Tetragonal Rb2CuAuBr6 from first principles

Rb2CuAuBr6 was modelled from Cs2CuAuI6 (I4/mmm; itself a constructed crystal) by replacing Cs by Rb, then replacing I by Br.

How was it computed?
We optimised the atoms and lattice with plane-wave HSE06 in VASP, keeping the symmetry. For comparison we relaxed it with r2SCAN (VASP) and the machine-learned potential PET-OMat-S.

Computing times, on virtual CPUs of a shared Intel Xeon server
Method | k-points | One run
HSE06 (VASP) | 2×2×2 | not given
r2SCAN (VASP) | 4×4×4 | not given
TPSS (VASP) | 4×4×4 | not given
PBE0 (Quantum ESPRESSO) | 2×2×2 | 6 min on 12 CPUs
PET-OMat-S | n/a | under 1 s on 1 CPU
One run is the wall time to compute the 10-atom cell from scratch, at fixed geometry with those k-points, plus any analysis of its bands, orbitals and charges, which differs between methods. Semilocal runs correct the energies, forces and stresses of HSE06 (VASP) for a coarse k-mesh, and a single run's time leaves them out.

The formation energy's elemental references include the Br2 molecule. The HSE06 k-mesh is coarse, which can put its gap about 0.05 eV off.

Where are the atoms?
The crystal is tetragonal (I4/mmm). Its primitive cell in JSON:
{"lattice_angstrom": [[-3.8329, 3.8329, 5.6833], [3.8329, -3.8329, 5.6833], [3.8329, 3.8329, -5.6833]], "species": ["Cu", "Br", "Br", "Br", "Br", "Br", "Br", "Rb", "Rb", "Au"], "fractional": [[0.0, 0.0, 0.0], [0.2013, 0.2013, 0.0], [0.7987, 0.7987, 0.0], [0.273, 0.273, 0.546], [0.727, 0.727, 0.454], [0.273, 0.727, 0.0], [0.727, 0.273, 0.0], [0.75, 0.25, 0.5], [0.25, 0.75, 0.5], [0.5, 0.5, 0.0]]}

What is known of its stability?
At 0 K, PET-OMat-S finds a vibration that is very soft or unstable.

What does the calculation predict?
Property | HSE06 | r2SCAN | PET-OMat-S
Band gap (eV) | 1.28 | 0.43 | n/a
Formation energy (eV/atom) | −1.029 | −1.151 | −1.023
Volume per atom (Å³) | 33.40 | 31.52 | 33.56
Harmonic-mean electron mass (m_e) | n/a | 0.249 | n/a

PBE0 typically makes a semiconductor's gap 0.5 eV too wide. The hybrid PBE0 in the program Quantum ESPRESSO disagrees on the band gap, giving 1.95 eV. LDA in the program GPAW disagrees on the harmonic-mean electron mass, giving 0.435 m_e.